Relaxed structures: LuAlB2O6

In LuAlB2O6, one Al atom in 4 was replaced by Zn, Cd or Sn. All runs used one cell of 40 atoms, in which the atoms and the lattice relaxed.

Zn substituting for Al in LuAlB2O6 (R-3), 1 in 4, spin-polarized, relaxed in r2SCAN:
{"group": "R-3", "cell": {"a": 9.388, "c": 15.173}, "sites": [["Al", "9d", 0, 0.5, 0.5], ["B", "6c", 0, 0, 0.2386], ["B", "18f", 0.0039, 0.5016, 0.7596], ["Lu", "3a", 0, 0, 0], ["Lu", "9e", 0, 0.5, 0], ["O", "18f", 0.0102, 0.8184, 0.0919], ["O", "18f", 0.0113, 0.3153, 0.0922], ["O", "18f", 0.0172, 0.8624, 0.7588], ["O", "18f", 0.0304, 0.1866, 0.5808], ["Zn", "3b", 0, 0, 0.5]]}

Zn substituting for Al in LuAlB2O6 (R-3), 1 in 4, spin-polarized, relaxed in PBEsol:
{"group": "R-3", "cell": {"a": 9.393, "c": 15.129}, "sites": [["Al", "9d", 0, 0.5, 0.5], ["B", "6c", 0, 0, 0.2386], ["B", "18f", 0.0039, 0.5016, 0.7596], ["Lu", "3a", 0, 0, 0], ["Lu", "9e", 0, 0.5, 0], ["O", "18f", 0.0101, 0.8191, 0.0917], ["O", "18f", 0.0112, 0.316, 0.092], ["O", "18f", 0.0165, 0.8616, 0.7586], ["O", "18f", 0.0297, 0.1864, 0.5808], ["Zn", "3b", 0, 0, 0.5]]}

Zn substituting for Al in LuAlB2O6 (R-3), 1 in 4, spin-polarized, relaxed in HSE06:
{"group": "R-3", "cell": {"a": 9.391, "c": 15.257}, "sites": [["Al", "9d", 0, 0.5, 0.5], ["B", "6c", 0, 0, 0.238], ["B", "18f", 0.0045, 0.5018, 0.7599], ["Lu", "3a", 0, 0, 0], ["Lu", "9e", 0, 0.5, 0], ["O", "18f", 0.0103, 0.8182, 0.092], ["O", "18f", 0.0114, 0.3149, 0.0925], ["O", "18f", 0.0175, 0.863, 0.7592], ["O", "18f", 0.0314, 0.1874, 0.581], ["Zn", "3b", 0, 0, 0.5]]}

Cd substituting for Al in LuAlB2O6 (R-3), 1 in 4, spin-polarized, relaxed in r2SCAN:
{"group": "R-3", "cell": {"a": 9.451, "c": 15.372}, "sites": [["Al", "9d", 0, 0.5, 0.5], ["B", "6c", 0, 0, 0.2376], ["B", "18f", 0.0101, 0.504, 0.7575], ["Cd", "3b", 0, 0, 0.5], ["Lu", "3a", 0, 0, 0], ["Lu", "9e", 0, 0.5, 0], ["O", "18f", 0.0087, 0.8216, 0.0921], ["O", "18f", 0.011, 0.3149, 0.0935], ["O", "18f", 0.0158, 0.8619, 0.7598], ["O", "18f", 0.0354, 0.196, 0.5882]]}

Cd substituting for Al in LuAlB2O6 (R-3), 1 in 4, spin-polarized, relaxed in PBEsol:
{"group": "R-3", "cell": {"a": 9.456, "c": 15.311}, "sites": [["Al", "9d", 0, 0.5, 0.5], ["B", "6c", 0, 0, 0.2377], ["B", "18f", 0.01, 0.5039, 0.7576], ["Cd", "3b", 0, 0, 0.5], ["Lu", "3a", 0, 0, 0], ["Lu", "9e", 0, 0.5, 0], ["O", "18f", 0.0087, 0.8222, 0.092], ["O", "18f", 0.0108, 0.3154, 0.0931], ["O", "18f", 0.0151, 0.8612, 0.7595], ["O", "18f", 0.0346, 0.1958, 0.5879]]}

Cd substituting for Al in LuAlB2O6 (R-3), 1 in 4, spin-polarized, relaxed in HSE06:
{"group": "R-3", "cell": {"a": 9.451, "c": 15.441}, "sites": [["Al", "9d", 0, 0.5, 0.5], ["B", "6c", 0, 0, 0.2371], ["B", "18f", 0.0102, 0.5041, 0.758], ["Cd", "3b", 0, 0, 0.5], ["Lu", "3a", 0, 0, 0], ["Lu", "9e", 0, 0.5, 0], ["O", "18f", 0.009, 0.8212, 0.0922], ["O", "18f", 0.0112, 0.3144, 0.0937], ["O", "18f", 0.0164, 0.8626, 0.76], ["O", "18f", 0.0358, 0.196, 0.5877]]}

Sn substituting for Al in LuAlB2O6 (R-3), 1 in 4, spin-polarized, relaxed in r2SCAN:
{"group": "R-3", "cell": {"a": 9.461, "c": 15.414}, "sites": [["Al", "9d", 0, 0.5, 0.5], ["B", "6c", 0, 0, 0.2373], ["B", "18f", 0.0115, 0.5048, 0.7569], ["Lu", "3a", 0, 0, 0], ["Lu", "9e", 0, 0.5, 0], ["O", "18f", 0.0085, 0.8215, 0.0921], ["O", "18f", 0.0111, 0.3149, 0.0937], ["O", "18f", 0.0155, 0.8618, 0.7598], ["O", "18f", 0.0366, 0.1949, 0.5885], ["Sn", "3b", 0, 0, 0.5]]}

Sn substituting for Al in LuAlB2O6 (R-3), 1 in 4, spin-polarized, relaxed in PBEsol:
{"group": "R-3", "cell": {"a": 9.468, "c": 15.363}, "sites": [["Al", "9d", 0, 0.5, 0.5], ["B", "6c", 0, 0, 0.2374], ["B", "18f", 0.0117, 0.5047, 0.7569], ["Lu", "3a", 0, 0, 0], ["Lu", "9e", 0, 0.5, 0], ["O", "18f", 0.0084, 0.8223, 0.092], ["O", "18f", 0.0109, 0.3155, 0.0934], ["O", "18f", 0.0147, 0.861, 0.7595], ["O", "18f", 0.0361, 0.1951, 0.5886], ["Sn", "3b", 0, 0, 0.5]]}

Sn substituting for Al in LuAlB2O6 (R-3), 1 in 4, spin-polarized, relaxed in HSE06:
{"group": "R-3", "cell": {"a": 9.458, "c": 15.485}, "sites": [["Al", "9d", 0, 0.5, 0.5], ["B", "6c", 0, 0, 0.2369], ["B", "18f", 0.0114, 0.5049, 0.7573], ["Lu", "3a", 0, 0, 0], ["Lu", "9e", 0, 0.5, 0], ["O", "18f", 0.0087, 0.8212, 0.0922], ["O", "18f", 0.0114, 0.3146, 0.0938], ["O", "18f", 0.016, 0.8625, 0.76], ["O", "18f", 0.037, 0.1949, 0.5882], ["Sn", "3b", 0, 0, 0.5]]}
